Relaxed crystal structures

Zn2PdO3 (P42/mmc), relaxed in r2SCAN:
{"group": "P4_2/mmc", "cell": {"a": 3.171, "c": 14.426}, "sites": [["Pd", "2c", 0, 0.5, 0], ["Zn", "4i", 0, 0.5, 0.3309], ["O", "4g", 0, 0, 0.0911], ["O", "2f", 0.5, 0.5, 0.25]]}

Zn2PdO3 (P-4m2), relaxed in r2SCAN:
{"group": "P-4m2", "cell": {"a": 3.15, "c": 14.581}, "sites": [["O", "1a", 0, 0, 0], ["Pd", "2g", 0, 0.5, 0.0886], ["O", "2e", 0, 0, 0.1799], ["Zn", "2g", 0, 0.5, 0.7419], ["O", "2f", 0.5, 0.5, 0.3389], ["Zn", "2g", 0, 0.5, 0.4194], ["O", "1d", 0, 0, 0.5]]}

Zn2PtO3 (P-4m2), relaxed in r2SCAN:
{"group": "P-4m2", "cell": {"a": 3.19, "c": 14.362}, "sites": [["O", "1a", 0, 0, 0], ["Pt", "2g", 0, 0.5, 0.0896], ["O", "2e", 0, 0, 0.1798], ["Zn", "2g", 0, 0.5, 0.7411], ["O", "2f", 0.5, 0.5, 0.3386], ["Zn", "2g", 0, 0.5, 0.4197], ["O", "1d", 0, 0, 0.5]]}

MgZnNiO3 (P3m1), relaxed in r2SCAN:
{"group": "P3m1", "cell": {"a": 2.988, "c": 7.26}, "sites": [["Mg", "1a", 0, 0, 0], ["Zn", "1c", "2/3", "1/3", 0.3366], ["Ni", "1b", "1/3", "2/3", 0.6719], ["O", "1b", "1/3", "2/3", 0.1639], ["O", "1a", 0, 0, 0.5072], ["O", "1c", "2/3", "1/3", 0.8374]]}

Zn2PdO3 (P42/mmc), relaxed in r2SCAN:
{"group": "P4_2/mmc", "cell": {"a": 3.146, "c": 43.849}, "sites": [["Pd", "2c", 0, 0.5, 0], ["Pd", "4i", 0, 0.5, 0.4407], ["Zn", "4i", 0, 0.5, 0.1157], ["Zn", "4i", 0, 0.5, 0.3305], ["Zn", "4i", 0, 0.5, 0.2231], ["O", "4g", 0, 0, 0.0298], ["O", "4g", 0, 0, 0.0896], ["O", "4h", 0.5, 0.5, 0.1426], ["O", "4g", 0, 0, 0.1963], ["O", "2f", 0.5, 0.5, 0.25]]}

Zn2PdO3 (P-4m2), relaxed in r2SCAN:
{"group": "P-4m2", "cell": {"a": 3.151, "c": 29.156}, "sites": [["Zn", "1a", 0, 0, 0], ["Zn", "2f", 0.5, 0.5, 0.2582], ["Zn", "2e", 0, 0, 0.3389], ["Zn", "2f", 0.5, 0.5, 0.4194], ["Zn", "1d", 0, 0, 0.5], ["Pd", "2f", 0.5, 0.5, 0.0848], ["Pd", "2e", 0, 0, 0.1734], ["O", "2g", 0, 0.5, 0.0392], ["O", "2g", 0, 0.5, 0.1291], ["O", "2g", 0, 0.5, 0.2191], ["O", "2g", 0, 0.5, 0.7015], ["O", "2g", 0, 0.5, 0.3791], ["O", "2g", 0, 0.5, 0.5403]]}

MgZn7Pd4O12 (P-4m2), relaxed in r2SCAN:
{"group": "P-4m2", "cell": {"a": 3.159, "c": 29.015}, "sites": [["Mg", "1a", 0, 0, 0], ["Zn", "2f", 0.5, 0.5, 0.2579], ["Zn", "2e", 0, 0, 0.3387], ["Zn", "2f", 0.5, 0.5, 0.4193], ["Zn", "1d", 0, 0, 0.5], ["Pd", "2f", 0.5, 0.5, 0.0841], ["Pd", "2e", 0, 0, 0.173], ["O", "2g", 0, 0.5, 0.0385], ["O", "2g", 0, 0.5, 0.1286], ["O", "2g", 0, 0.5, 0.2188], ["O", "2g", 0, 0.5, 0.7017], ["O", "2g", 0, 0.5, 0.379], ["O", "2g", 0, 0.5, 0.5403]]}
